Relaxed structures from a DFT study of these cases:
- bis(ethylcyclopentadienyl)ruthenium adsorbed on a full inhibitor layer of diethyl sulfide (bound by Et2S → C4H9S* + ½ H2; 2.7 per nm²) on bare Cu(111)
- the reaction Ru(EtCp)2 → C14H17Ru* + H* (by C-H scission; Ru(EtCp)2 = bis(ethylcyclopentadienyl)ruthenium) at a full inhibitor layer of diethyl sulfide (bound by Et2S → C4H9S* + ½ H2; 2.7 per nm²) on bare Cu(111)
- bis(ethylcyclopentadienyl)ruthenium adsorbed on a full inhibitor layer of diethyl sulfide (bound by Et2S → C4H9S* + ½ H2; 2.7 per nm²), less one molecule per cell, on bare Cu(111)
- the reaction Ru(EtCp)2 → C14H17Ru* + H* (by C-H scission; Ru(EtCp)2 = bis(ethylcyclopentadienyl)ruthenium) at a full inhibitor layer of diethyl sulfide (bound by Et2S → C4H9S* + ½ H2; 2.7 per nm²), less one molecule per cell, on bare Cu(111)

They can include metastable forms and reference structures, such as a clean host or a free molecule. Learned potentials proposed many of the starting structures, and made any amorphous part.

A slab (C30Cu108H54RuS4), relaxed in r2SCAN+rVV10 with the first 54 atoms held:
197
Lattice="13.0813 0 0 -6.5407 11.3288 0 0 0 30" pbc="T T F"
Cu 2.907 0 6
Cu 7.267 0 6
Cu 11.628 0 6
Cu 0.727 1.259 6
Cu 5.087 1.259 6
Cu 9.448 1.259 6
Cu -1.454 2.518 6
Cu 2.907 2.518 6
Cu 7.267 2.518 6
Cu 0.727 3.776 6
Cu 5.087 3.776 6
Cu 9.448 3.776 6
Cu -1.454 5.035 6
Cu 2.907 5.035 6
Cu 7.267 5.035 6
Cu -3.634 6.294 6
Cu 0.727 6.294 6
Cu 5.087 6.294 6
Cu -1.454 7.553 6
Cu 2.907 7.553 6
Cu 7.267 7.553 6
Cu -3.634 8.811 6
Cu 0.727 8.811 6
Cu 5.087 8.811 6
Cu -5.814 10.07 6
Cu -1.453 10.07 6
Cu 2.907 10.07 6
Cu 1.454 0 8.056
Cu 5.814 0 8.056
Cu 10.174 0 8.056
Cu -0.727 1.259 8.056
Cu 3.634 1.259 8.056
Cu 7.994 1.259 8.056
Cu 1.454 2.518 8.056
Cu 5.814 2.518 8.056
Cu 10.174 2.518 8.056
Cu -0.727 3.776 8.056
Cu 3.634 3.776 8.056
Cu 7.994 3.776 8.056
Cu -2.907 5.035 8.056
Cu 1.454 5.035 8.056
Cu 5.814 5.035 8.056
Cu -0.727 6.294 8.056
Cu 3.634 6.294 8.056
Cu 7.994 6.294 8.056
Cu -2.907 7.553 8.056
Cu 1.454 7.553 8.056
Cu 5.814 7.553 8.056
Cu -5.087 8.811 8.056
Cu -0.727 8.811 8.056
Cu 3.634 8.811 8.056
Cu -2.907 10.07 8.056
Cu 1.454 10.07 8.056
Cu 5.814 10.07 8.056
Cu 6.543 1.236 10.08
Cu 10.906 1.24 10.096
Cu 2.156 1.261 10.132
Cu -0.001 2.509 10.127
Cu 4.326 2.504 10.097
Cu 8.726 2.527 10.101
Cu 2.156 3.757 10.148
Cu 6.536 3.779 10.098
Cu 10.876 3.771 10.091
Cu 0.01 4.999 10.102
Cu 4.344 5.019 10.081
Cu 8.696 5.001 10.128
Cu -2.175 6.29 10.089
Cu 2.186 6.304 10.118
Cu 6.534 6.263 10.102
Cu 4.341 7.537 10.089
Cu -4.355 7.553 10.096
Cu -0.017 7.555 10.122
Cu 2.183 8.781 10.091
Cu 6.533 8.806 10.095
Cu -4.364 10.037 10.104
Cu -0.011 10.059 10.083
Cu 4.347 10.066 10.114
Cu -2.172 11.305 10.097
Cu 2.179 11.321 10.065
Cu 6.547 11.301 10.126
Cu -2.182 8.813 10.153
Cu 7.291 0.031 12.138
Cu 5.115 1.27 12.089
Cu 9.429 1.274 12.096
Cu 7.244 2.495 12.069
Cu 11.592 2.519 12.088
Cu 5.072 3.774 12.104
Cu -1.448 5.02 12.083
Cu 2.922 5.042 12.105
Cu 0.738 6.29 12.096
Cu 5.069 6.266 12.104
Cu 9.438 6.269 12.06
Cu 7.243 7.497 12.08
Cu 0.734 8.805 12.126
Cu 5.069 8.774 12.081
Cu 2.878 10.072 12.133
Cu -3.624 11.31 12.057
Cu 0.673 1.232 12.171
Cu 2.964 2.499 12.231
Cu -1.428 7.485 12.206
Cu -3.652 8.755 12.205
Cu 7.314 9.973 12.186
Cu -1.411 10.125 12.212
Cu 5.01 11.31 12.165
Cu 0.692 3.777 12.286
Cu 9.475 3.765 12.276
Cu 7.222 5.016 12.253
Cu 2.922 7.546 12.328
H 1.472 10.147 13.045
S 12.689 0.105 14.153
C 3.417 8.025 14.229
S -2.404 8.463 14.166
C -1.317 9.87 14.219
C -5.685 10.172 14.194
C 0.891 3.558 14.29
C 9.322 3.948 14.264
H 4.066 8.911 14.272
S 2.208 2.321 14.364
S 7.733 4.806 14.485
H -0.333 9.518 14.533
H -4.75 10.638 14.517
H 6.844 2.605 14.582
H 9.135 2.944 14.648
H 2.122 5.319 14.62
H 4.029 7.196 14.597
H 0.003 3.088 14.718
H -2.45 5.632 14.652
H 3.773 0.051 14.774
H 6.07 8.556 14.768
H 1.662 9.117 14.825
H -1.721 4.073 14.939
H 0.397 5.559 14.852
H 7.781 8.176 14.875
H 5.462 0.515 14.982
H 10.8 1.986 15.031
C -2.652 4.633 15.044
C 1.213 4.849 15.014
C 7.045 8.968 15.039
H 5.7 3.819 15.141
C -1.786 11.015 15.087
C 6.733 3.481 15.237
H 1.559 7.411 15.194
C 2.245 8.261 15.186
H 4.167 2.152 15.65
H 10.182 0.529 15.798
H 4.251 5.391 15.834
H -3.502 7.146 15.834
C 12.337 0.745 15.851
C 10.936 1.313 15.878
C 3.199 2.595 15.88
C -2.806 7.983 15.913
H 3.344 3.665 15.995
H 0.016 1.495 16.069
H 1.338 4.728 16.101
H 10.198 4.722 16.117
H 7.024 9.186 16.117
H -1.841 10.758 16.155
H -1.049 6.775 16.265
H 6.434 6.877 16.262
H -3.346 8.831 16.342
H 4.485 9.811 16.282
H 5.932 11.234 16.536
C 2.667 8.568 16.593
H 8.162 2.87 16.743
C 7.115 3.177 16.671
C -1.557 7.641 16.694
H -0.853 8.476 16.695
H 10.76 1.881 16.795
C 4.651 5.645 16.804
H 2.391 0.911 16.973
H 6.504 2.351 17.049
C 5.801 6.459 17.028
C 3.775 9.389 16.973
C 2.578 1.977 17.118
H 6.957 4.043 17.314
H 1.629 2.457 17.368
H -1.81 7.412 17.733
Ru 4.044 7.428 17.849
C 2.003 8.181 17.804
H 1.132 7.545 17.861
H 3.249 2.095 17.973
C 4.119 5.272 18.08
H 8.681 6.137 18.074
H 3.245 4.662 18.255
C 5.988 6.606 18.438
C 3.791 9.52 18.396
H 7.365 8.219 18.543
C 2.691 8.767 18.913
H 4.503 10.086 18.979
C 4.946 5.865 19.085
C 8.394 6.404 19.094
C 7.147 7.293 19.085
H 8.207 5.475 19.638
H -3.843 6.911 19.566
H 2.424 8.663 19.954
H 6.881 7.579 20.106
H 4.813 5.772 20.153

A slab (C16Cu108H36S4), relaxed in r2SCAN+rVV10 with the first 54 atoms held:
164
Lattice="13.0813 0 0 -6.5407 11.3288 0 0 0 25" pbc="T T F"
Cu 2.907 0 6
Cu 7.267 0 6
Cu 11.628 0 6
Cu 0.727 1.259 6
Cu 5.087 1.259 6
Cu 9.448 1.259 6
Cu -1.454 2.518 6
Cu 2.907 2.518 6
Cu 7.267 2.518 6
Cu 0.727 3.776 6
Cu 5.087 3.776 6
Cu 9.448 3.776 6
Cu -1.454 5.035 6
Cu 2.907 5.035 6
Cu 7.267 5.035 6
Cu -3.634 6.294 6
Cu 0.727 6.294 6
Cu 5.087 6.294 6
Cu -1.454 7.553 6
Cu 2.907 7.553 6
Cu 7.267 7.553 6
Cu -3.634 8.811 6
Cu 0.727 8.811 6
Cu 5.087 8.811 6
Cu -5.814 10.07 6
Cu -1.453 10.07 6
Cu 2.907 10.07 6
Cu 1.454 0 8.056
Cu 5.814 0 8.056
Cu 10.174 0 8.056
Cu -0.727 1.259 8.056
Cu 3.634 1.259 8.056
Cu 7.994 1.259 8.056
Cu 1.454 2.518 8.056
Cu 5.814 2.518 8.056
Cu 10.174 2.518 8.056
Cu -0.727 3.776 8.056
Cu 3.634 3.776 8.056
Cu 7.994 3.776 8.056
Cu -2.907 5.035 8.056
Cu 1.454 5.035 8.056
Cu 5.814 5.035 8.056
Cu -0.727 6.294 8.056
Cu 3.634 6.294 8.056
Cu 7.994 6.294 8.056
Cu -2.907 7.553 8.056
Cu 1.454 7.553 8.056
Cu 5.814 7.553 8.056
Cu -5.087 8.811 8.056
Cu -0.727 8.811 8.056
Cu 3.634 8.811 8.056
Cu -2.907 10.07 8.056
Cu 1.454 10.07 8.056
Cu 5.814 10.07 8.056
Cu 6.537 1.246 10.078
Cu 10.905 1.236 10.1
Cu 2.16 1.262 10.13
Cu 0.003 2.515 10.129
Cu 4.326 2.501 10.106
Cu 8.727 2.522 10.105
Cu 6.541 3.775 10.105
Cu 10.872 3.766 10.097
Cu 0.003 4.999 10.103
Cu 4.351 5.013 10.081
Cu 8.705 5.001 10.12
Cu -2.176 6.29 10.094
Cu 2.171 6.277 10.079
Cu 6.538 6.266 10.09
Cu -0.03 7.544 10.106
Cu 4.356 7.538 10.073
Cu -4.357 7.554 10.099
Cu 2.174 8.798 10.076
Cu 6.536 8.814 10.095
Cu -4.369 10.041 10.115
Cu -0.012 10.061 10.093
Cu 4.364 10.073 10.105
Cu -2.171 11.308 10.101
Cu 2.174 11.318 10.087
Cu 6.543 11.304 10.14
Cu 2.159 3.754 10.151
Cu -2.179 8.819 10.157
Cu 7.299 0.009 12.122
Cu 9.42 1.239 12.114
Cu 5.116 1.281 12.107
Cu 7.246 2.491 12.096
Cu 11.594 2.509 12.082
Cu 5.078 3.779 12.115
Cu -1.463 5.011 12.093
Cu 2.929 5.062 12.1
Cu 0.741 6.294 12.092
Cu 5.052 6.291 12.112
Cu 9.447 6.264 12.063
Cu 2.893 7.549 12.124
Cu 7.239 7.515 12.071
Cu 0.746 8.793 12.099
Cu 5.044 8.767 12.091
Cu 2.875 10.043 12.122
Cu -3.614 11.319 12.062
Cu 0.708 1.251 12.163
Cu 2.956 2.516 12.247
Cu 7.212 5.035 12.2
Cu -1.426 7.477 12.21
Cu -3.644 8.77 12.202
Cu 7.307 9.972 12.214
Cu -1.367 10.144 12.227
Cu 4.999 11.293 12.193
Cu 9.461 3.732 12.283
Cu 0.686 3.805 12.291
S 12.747 0.236 14.089
S -2.357 8.477 14.106
C -1.297 9.903 14.24
C 7.216 10.101 14.233
C 0.952 3.789 14.296
C 9.153 3.837 14.271
S 2.272 2.54 14.415
S 7.927 5.166 14.353
H 2.185 5.579 14.514
H 8.628 2.928 14.584
H 5.602 8.699 14.618
H -0.316 9.566 14.585
H -4.904 10.404 14.658
H 3.729 0.046 14.754
H 0.08 3.345 14.779
H -2.182 5.004 14.815
H 0.469 5.821 14.761
C 1.288 5.119 14.945
H 7.218 8.077 14.949
H 10.033 1.029 14.96
H 6.284 3.584 14.993
C 6.585 8.968 15.018
H 5.395 0.543 15.051
H 11.06 3.275 15.055
C 10.362 4.11 15.147
C -1.836 11.024 15.105
H 5.791 5.244 15.326
C 6.609 4.527 15.442
H 4.348 2.534 15.493
H 3.622 4.135 15.615
H -3.488 7.028 15.598
H 3.734 10.754 15.637
C 12.021 0.697 15.735
C 3.426 3.068 15.728
C 10.522 0.48 15.77
C -2.826 7.877 15.79
H -0.778 1.735 15.917
H 1.432 5.051 16.033
H 6.466 9.202 16.086
H 10.114 4.235 16.211
H -1.068 6.682 16.171
H -3.418 8.675 16.244
H -1.935 10.742 16.164
H 12.555 0.072 16.454
C -1.619 7.506 16.624
H 10.104 0.826 16.72
H -0.935 8.351 16.729
C 7.042 4.364 16.885
H 7.867 3.654 16.968
C 2.903 2.712 17.108
H 2.775 1.632 17.204
H 1.937 3.182 17.299
H 7.363 5.315 17.312
H 6.213 3.98 17.486
H -1.931 7.199 17.626
H 3.599 3.047 17.883

A slab (C30Cu108H54RuS4), relaxed in r2SCAN+rVV10 with the first 54 atoms held:
197
Lattice="13.0813 0 0 -6.5407 11.3288 0 0 0 30" pbc="T T F"
Cu 2.907 0 6
Cu 7.267 0 6
Cu 11.628 0 6
Cu 0.727 1.259 6
Cu 5.087 1.259 6
Cu 9.448 1.259 6
Cu -1.454 2.518 6
Cu 2.907 2.518 6
Cu 7.267 2.518 6
Cu 0.727 3.776 6
Cu 5.087 3.776 6
Cu 9.448 3.776 6
Cu -1.454 5.035 6
Cu 2.907 5.035 6
Cu 7.267 5.035 6
Cu -3.634 6.294 6
Cu 0.727 6.294 6
Cu 5.087 6.294 6
Cu -1.454 7.553 6
Cu 2.907 7.553 6
Cu 7.267 7.553 6
Cu -3.634 8.811 6
Cu 0.727 8.811 6
Cu 5.087 8.811 6
Cu -5.814 10.07 6
Cu -1.453 10.07 6
Cu 2.907 10.07 6
Cu 1.454 0 8.056
Cu 5.814 0 8.056
Cu 10.174 0 8.056
Cu -0.727 1.259 8.056
Cu 3.634 1.259 8.056
Cu 7.994 1.259 8.056
Cu 1.454 2.518 8.056
Cu 5.814 2.518 8.056
Cu 10.174 2.518 8.056
Cu -0.727 3.776 8.056
Cu 3.634 3.776 8.056
Cu 7.994 3.776 8.056
Cu -2.907 5.035 8.056
Cu 1.454 5.035 8.056
Cu 5.814 5.035 8.056
Cu -0.727 6.294 8.056
Cu 3.634 6.294 8.056
Cu 7.994 6.294 8.056
Cu -2.907 7.553 8.056
Cu 1.454 7.553 8.056
Cu 5.814 7.553 8.056
Cu -5.087 8.811 8.056
Cu -0.727 8.811 8.056
Cu 3.634 8.811 8.056
Cu -2.907 10.07 8.056
Cu 1.454 10.07 8.056
Cu 5.814 10.07 8.056
Cu 0.003 0.008 10.105
Cu 6.547 1.243 10.073
Cu 10.905 1.258 10.091
Cu 4.351 2.5 10.066
Cu 8.73 2.528 10.111
Cu 2.155 3.753 10.089
Cu 6.546 3.774 10.106
Cu 10.883 3.758 10.125
Cu 0.003 5.006 10.096
Cu 4.35 5.019 10.068
Cu 8.701 5.009 10.126
Cu -2.187 6.276 10.075
Cu 2.168 6.281 10.072
Cu 6.541 6.266 10.089
Cu -0.005 7.541 10.075
Cu 8.715 7.549 10.093
Cu 4.361 7.559 10.098
Cu -2.197 8.809 10.114
Cu 2.178 8.825 10.111
Cu 6.501 8.805 10.1
Cu -4.356 10.046 10.127
Cu -0.021 10.062 10.107
Cu -2.193 11.319 10.082
Cu 2.196 11.302 10.112
Cu 2.165 1.212 10.16
Cu 0.015 2.513 10.163
Cu 4.342 10.035 10.153
Cu 7.269 0.008 12.114
Cu 5.107 1.28 12.082
Cu 9.442 1.254 12.098
Cu 2.931 2.5 12.08
Cu 7.253 2.485 12.096
Cu 11.618 2.504 12.147
Cu 5.058 3.752 12.098
Cu -1.444 5.04 12.092
Cu 2.913 5.036 12.07
Cu -3.617 6.273 12.078
Cu 0.72 6.318 12.115
Cu 5.048 6.263 12.062
Cu -1.438 7.527 12.095
Cu 2.857 7.531 12.073
Cu 7.237 7.534 12.067
Cu 0.694 8.802 12.119
Cu -1.44 10.094 12.15
Cu 7.234 10.054 12.085
Cu 5.079 11.322 12.074
Cu 0.764 3.85 12.24
Cu 7.184 5.022 12.221
Cu -3.671 8.723 12.193
Cu -3.56 11.27 12.246
Cu 0.76 1.21 12.273
Cu 9.452 3.794 12.29
Cu 5.071 8.768 12.313
Cu 2.849 10.056 12.306
C -2.623 10.514 14.023
H 11.512 0.035 14.229
C 9.169 4.176 14.248
H -1.548 10.302 14.173
C 0.87 3.832 14.257
C 4.717 8.566 14.293
S 0.163 2.189 14.393
S 7.784 5.326 14.42
H 5.113 6.447 14.434
H 3.402 6.85 14.429
H 9.2 1.118 14.471
S -3.326 8.877 14.45
H 2.931 3.235 14.601
H 8.78 3.215 14.589
H 0.147 4.545 14.66
S 3.339 9.701 14.703
H -5.381 10.089 14.663
H 4.202 1.166 14.767
H 5.289 3.6 14.762
H 2.631 4.963 14.751
H -2.415 5.636 14.791
C 4.38 7.175 14.802
H 5.57 8.975 14.842
H 2.532 0.637 14.865
H 0.788 7.912 14.855
H 7.53 8.347 14.867
H 0.689 10.611 14.924
C 3.563 0.305 14.988
H -1.891 3.958 14.958
C 2.208 3.976 14.955
H 6.679 2.584 15.141
C 10.343 4.635 15.093
C 4.292 11.192 15.081
C -4.96 9.212 15.174
C 9.914 1.037 15.303
H 10.49 1.96 15.329
C 6.045 3.389 15.526
C 0.446 8.51 15.697
C 0.388 9.947 15.73
C 6.844 4.633 15.847
H 4.339 7.113 15.896
H 3.731 0.013 16.031
H 2.13 3.88 16.049
H 4.887 10.953 15.964
C 0.472 1.662 16.147
H 0.208 0.604 16.184
H 9.347 0.92 16.229
H 10.103 4.668 16.165
H 6.203 5.443 16.202
H -0.744 6.005 16.18
H 1.546 1.737 16.321
H 5.536 3.019 16.422
H 7.604 4.448 16.612
C -0.416 8.024 16.727
C -4.936 9.348 16.686
Ru 2.301 9.296 16.753
C -0.49 10.295 16.787
H -0.106 3.558 17.01
H -4.321 10.186 17.012
H 11.702 2.34 17.061
C -0.57 6.585 17.092
H -4.54 8.441 17.146
H 7.13 9.506 17.063
H -0.702 11.308 17.105
C -0.304 2.493 17.151
H 5.051 8.648 17.374
C -0.999 9.127 17.371
H 0.39 6.218 17.482
H -2.639 6.644 17.726
H 7.818 1.078 17.848
C 4.106 8.853 17.856
H 3.154 6.823 17.972
C -1.672 6.303 18.103
C 3.091 7.887 18.149
H -0.004 2.23 18.17
H -1.637 9.084 18.243
H 4.173 11.069 18.183
H -1.749 5.234 18.312
C 3.63 10.137 18.257
C 2.006 8.581 18.791
C 2.323 9.966 18.841
C 8.162 1.085 18.884
H 9.195 1.439 18.893
H -1.484 6.815 19.05
H 1.079 8.144 19.132
H 7.562 1.808 19.44
H 0.454 10.705 19.498
C 1.498 11.026 19.501
H 1.805 11.073 20.554

A slab (C26Cu108H45RuS3), relaxed in r2SCAN+rVV10 with the first 54 atoms held:
183
Lattice="13.0813 0 0 -6.5407 11.3288 0 0 0 27.5" pbc="T T F"
Cu 2.907 0 6
Cu 7.267 0 6
Cu 11.628 0 6
Cu 0.727 1.259 6
Cu 5.087 1.259 6
Cu 9.448 1.259 6
Cu -1.454 2.518 6
Cu 2.907 2.518 6
Cu 7.267 2.518 6
Cu 0.727 3.776 6
Cu 5.087 3.776 6
Cu 9.448 3.776 6
Cu -1.454 5.035 6
Cu 2.907 5.035 6
Cu 7.267 5.035 6
Cu -3.634 6.294 6
Cu 0.727 6.294 6
Cu 5.087 6.294 6
Cu -1.454 7.553 6
Cu 2.907 7.553 6
Cu 7.267 7.553 6
Cu -3.634 8.811 6
Cu 0.727 8.811 6
Cu 5.087 8.811 6
Cu -5.814 10.07 6
Cu -1.453 10.07 6
Cu 2.907 10.07 6
Cu 1.454 0 8.055
Cu 5.814 0 8.055
Cu 10.174 0 8.055
Cu -0.727 1.259 8.055
Cu 3.634 1.259 8.055
Cu 7.994 1.259 8.055
Cu 1.454 2.518 8.055
Cu 5.814 2.518 8.055
Cu 10.174 2.518 8.055
Cu -0.727 3.776 8.055
Cu 3.634 3.776 8.055
Cu 7.994 3.776 8.055
Cu -2.907 5.035 8.055
Cu 1.454 5.035 8.055
Cu 5.814 5.035 8.055
Cu -0.727 6.294 8.055
Cu 3.634 6.294 8.055
Cu 7.994 6.294 8.055
Cu -2.907 7.553 8.055
Cu 1.454 7.553 8.055
Cu 5.814 7.553 8.055
Cu -5.087 8.811 8.055
Cu -0.727 8.811 8.055
Cu 3.634 8.811 8.055
Cu -2.907 10.07 8.055
Cu 1.454 10.07 8.055
Cu 5.814 10.07 8.055
Cu 2.17 1.244 10.08
Cu 6.535 1.247 10.076
Cu 10.892 1.245 10.084
Cu -0.013 2.504 10.084
Cu 4.345 2.503 10.078
Cu 8.718 2.518 10.099
Cu 2.169 3.767 10.1
Cu 6.539 3.783 10.107
Cu 10.864 3.757 10.115
Cu -0.013 5.016 10.082
Cu 4.345 5.029 10.085
Cu 8.702 5 10.141
Cu -2.188 6.287 10.102
Cu 2.173 6.281 10.081
Cu 6.547 6.272 10.107
Cu -0.026 7.537 10.103
Cu -4.357 7.552 10.107
Cu 4.368 7.565 10.104
Cu 2.182 8.82 10.101
Cu 6.515 8.804 10.107
Cu -4.357 10.035 10.118
Cu 4.352 10.043 10.146
Cu -0.013 10.065 10.093
Cu -2.177 11.299 10.114
Cu 2.185 11.301 10.113
Cu 6.536 11.31 10.081
Cu -2.174 8.811 10.164
Cu 2.886 0.016 12.108
Cu 7.279 0.036 12.109
Cu 11.645 0.024 12.102
Cu 0.727 1.247 12.128
Cu 5.073 1.294 12.109
Cu 9.463 1.254 12.103
Cu 2.887 2.499 12.125
Cu 7.24 2.495 12.086
Cu 11.644 2.486 12.126
Cu 0.708 3.745 12.118
Cu 5.051 3.759 12.098
Cu -1.445 4.985 12.11
Cu 2.89 5.011 12.139
Cu 0.725 6.252 12.109
Cu 5.045 6.277 12.09
Cu 9.436 6.261 12.088
Cu 2.883 7.519 12.077
Cu 7.259 7.548 12.096
Cu 0.721 8.78 12.077
Cu 7.258 10.079 12.125
Cu 7.183 5.037 12.245
Cu -1.433 7.457 12.202
Cu -3.679 8.818 12.226
Cu 2.872 10.088 12.238
Cu -1.37 10.159 12.235
Cu 9.466 3.734 12.288
Cu 5.11 8.777 12.28
S -2.332 8.468 14.057
C 8.993 3.633 14.243
C -1.286 9.898 14.249
C 4.949 9.045 14.261
H 8.383 2.736 14.389
S 7.884 5.036 14.43
S 3.216 9.534 14.43
H 5.537 9.935 14.513
H -0.314 9.547 14.608
H 5.649 3.106 14.718
H 4.161 4.899 14.652
H 2.07 6.613 14.749
H -0.252 2.08 14.775
H -2.839 11.307 14.785
H 7.949 0.469 14.867
C 3.137 4.638 14.872
C 2.027 5.546 14.92
H 10.463 0.4 15.049
H 5.345 0.559 15.042
H 4.606 7.048 15.012
H 6.3 7.531 14.976
H 10.749 2.761 15.103
H -2.287 4.514 15.065
C -1.841 11.008 15.119
H 3.244 2.427 15.219
C 2.65 3.329 15.183
C 10.14 3.656 15.235
C 5.287 7.885 15.181
H 1.606 0.586 15.273
C 0.864 4.786 15.262
C 1.243 3.412 15.428
H -0.137 5.18 15.366
H -4.922 8.581 15.352
H -3.157 6.757 15.459
C 3.29 10.984 15.542
C 0.318 2.269 15.7
C 6.1 3.244 15.708
C -2.941 7.807 15.67
C 8.44 0.192 15.808
C 6.756 4.602 15.824
H 6.018 5.406 15.837
H 6.816 2.437 15.858
C 1.016 0.98 16.105
H 5.229 8.155 16.247
C -4.179 8.538 16.151
H -1.899 10.729 16.181
H 9.799 3.683 16.282
H 1.273 10.782 16.313
H 0.287 0.213 16.375
H 8.499 1.084 16.437
H -2.099 7.867 16.363
H -0.412 2.57 16.457
H 5.308 3.145 16.457
H 0.637 7.544 16.528
H -3.955 9.562 16.451
H 3.78 10.649 16.461
H 7.352 4.687 16.738
Ru 2.309 4.676 16.881
H 1.682 1.139 16.958
H -4.623 8.016 17.004
C 0.667 7.963 17.536
H 1.608 8.508 17.635
H -0.144 8.688 17.636
H 3.463 7.09 18.013
H 4.852 4.812 18.339
C 3.048 6.139 18.311
C 3.787 4.927 18.474
H -0.399 6.325 18.452
C 1.665 5.871 18.578
C 0.544 6.864 18.587
C 2.869 3.898 18.846
C 1.565 4.479 18.912
H 3.117 2.866 19.043
H 0.65 3.963 19.166
H 0.493 7.322 19.583

A slab (C26Cu108H45RuS3), relaxed in r2SCAN+rVV10 with the first 54 atoms held:
183
Lattice="13.0813 0 0 -6.5407 11.3288 0 0 0 27.5" pbc="T T F"
Cu 2.907 0 6
Cu 7.267 0 6
Cu 11.628 0 6
Cu 0.727 1.259 6
Cu 5.087 1.259 6
Cu 9.448 1.259 6
Cu -1.454 2.518 6
Cu 2.907 2.518 6
Cu 7.267 2.518 6
Cu 0.727 3.776 6
Cu 5.087 3.776 6
Cu 9.448 3.776 6
Cu -1.454 5.035 6
Cu 2.907 5.035 6
Cu 7.267 5.035 6
Cu -3.634 6.294 6
Cu 0.727 6.294 6
Cu 5.087 6.294 6
Cu -1.454 7.553 6
Cu 2.907 7.553 6
Cu 7.267 7.553 6
Cu -3.634 8.811 6
Cu 0.727 8.811 6
Cu 5.087 8.811 6
Cu -5.814 10.07 6
Cu -1.453 10.07 6
Cu 2.907 10.07 6
Cu 1.454 0 8.055
Cu 5.814 0 8.055
Cu 10.174 0 8.055
Cu -0.727 1.259 8.055
Cu 3.634 1.259 8.055
Cu 7.994 1.259 8.055
Cu 1.454 2.518 8.055
Cu 5.814 2.518 8.055
Cu 10.174 2.518 8.055
Cu -0.727 3.776 8.055
Cu 3.634 3.776 8.055
Cu 7.994 3.776 8.055
Cu -2.907 5.035 8.055
Cu 1.454 5.035 8.055
Cu 5.814 5.035 8.055
Cu -0.727 6.294 8.055
Cu 3.634 6.294 8.055
Cu 7.994 6.294 8.055
Cu -2.907 7.553 8.055
Cu 1.454 7.553 8.055
Cu 5.814 7.553 8.055
Cu -5.087 8.811 8.055
Cu -0.727 8.811 8.055
Cu 3.634 8.811 8.055
Cu -2.907 10.07 8.055
Cu 1.454 10.07 8.055
Cu 5.814 10.07 8.055
Cu 2.17 1.241 10.068
Cu 6.537 1.25 10.072
Cu 10.906 1.251 10.116
Cu -0.024 2.502 10.104
Cu 4.346 2.503 10.075
Cu 8.719 2.528 10.102
Cu 10.87 3.748 10.135
Cu 2.149 3.762 10.098
Cu 6.537 3.784 10.109
Cu -0.006 5.005 10.095
Cu 4.347 5.024 10.082
Cu 8.702 5.002 10.124
Cu -2.173 6.286 10.099
Cu 2.179 6.297 10.103
Cu 6.539 6.272 10.096
Cu -4.357 7.545 10.097
Cu 4.333 7.538 10.093
Cu -0.014 7.552 10.133
Cu 2.186 8.791 10.145
Cu 6.53 8.798 10.071
Cu -4.35 10.039 10.106
Cu -0.002 10.054 10.114
Cu 4.348 10.082 10.138
Cu -2.171 11.31 10.092
Cu 2.18 11.308 10.092
Cu 6.534 11.313 10.078
Cu -2.175 8.808 10.161
Cu 2.889 0 12.082
Cu 7.271 0.055 12.094
Cu 0.762 1.219 12.117
Cu 5.087 1.299 12.108
Cu 9.444 1.281 12.085
Cu 2.908 2.483 12.103
Cu 7.242 2.506 12.102
Cu 5.051 3.757 12.113
Cu -1.444 4.999 12.111
Cu 2.888 4.969 12.102
Cu 0.716 6.228 12.101
Cu 5.058 6.259 12.105
Cu 9.437 6.271 12.059
Cu 7.227 7.548 12.096
Cu 5.098 8.783 12.074
Cu 7.259 10.045 12.099
Cu 11.684 0.021 12.205
Cu -1.432 2.495 12.227
Cu 0.699 3.694 12.202
Cu 7.2 5.04 12.213
Cu -1.447 7.483 12.23
Cu 2.931 7.451 12.248
Cu -3.703 8.786 12.202
Cu 0.699 8.79 12.155
Cu 2.918 10.125 12.185
Cu -1.43 10.175 12.201
Cu 9.456 3.76 12.295
S -2.413 8.501 14.103
S 2.045 9.273 14.129
H 4.782 10.432 14.107
H 0.988 4.191 14.188
C -1.527 10.041 14.209
C 9.168 3.988 14.271
C 2.898 7.713 14.254
H 2.888 2.29 14.428
S 7.774 5.144 14.408
Ru -0.094 1.704 14.454
H -5.287 9.919 14.483
H 3.909 7.909 14.623
H -0.531 9.82 14.592
H -3.249 11.295 14.647
H 10.102 1.433 14.715
H 8.784 3.044 14.67
H 4.877 5.32 14.668
H -2.367 5.445 14.67
H 1.136 6.572 14.764
C 5.172 11.216 14.752
H 8.007 0.625 14.868
H 4.848 0.729 14.93
H -1.878 3.791 14.933
H 6.351 3.313 14.994
C 1.063 3.487 15.029
C -2.235 11.111 15.014
C 11.034 1.086 15.135
C 10.367 4.484 15.058
H 2.648 5.731 15.07
C 2.163 6.708 15.116
H 5.967 8.413 15.139
C 2.273 2.707 15.217
C 6.573 4.27 15.479
C -5.715 10.023 15.49
C 6.385 11.143 15.515
C 5.323 5.107 15.647
H -3.409 7.045 15.699
C 7.888 0.083 15.814
C -2.738 7.897 15.818
C 2.1 10.093 15.798
H 7.455 7.892 15.907
C 6.718 8.697 15.882
H -0.91 6.76 16.005
H 3.161 10.223 16.016
H 0.28 11.266 15.971
H 10.16 4.603 16.134
H 5.539 6.058 16.139
H -2.308 10.866 16.085
C 11.744 1.678 16.23
H 4.576 4.565 16.23
H 2.121 6.999 16.176
H -4.885 10.271 16.158
C 0.728 3.996 16.348
H -3.287 8.697 16.32
H 7.08 4.086 16.43
C -0.173 0.901 16.455
C -1.451 7.546 16.534
H 1.68 9.37 16.5
H 8.267 0.723 16.615
C 2.584 2.707 16.567
H -0.113 4.644 16.554
H -0.792 8.414 16.605
H 11.462 2.569 16.766
H 6.232 8.759 16.859
H 3.416 2.183 17.024
H 0.61 1.119 17.167
C 1.634 3.52 17.269
H -1.661 7.198 17.549
C 1.639 3.767 18.746
H 0.804 5.765 18.684
H -0.39 4.503 18.975
H 2.647 4.072 19.051
C 0.632 4.817 19.198
H 1.45 2.829 19.284
H 0.7 4.993 20.273
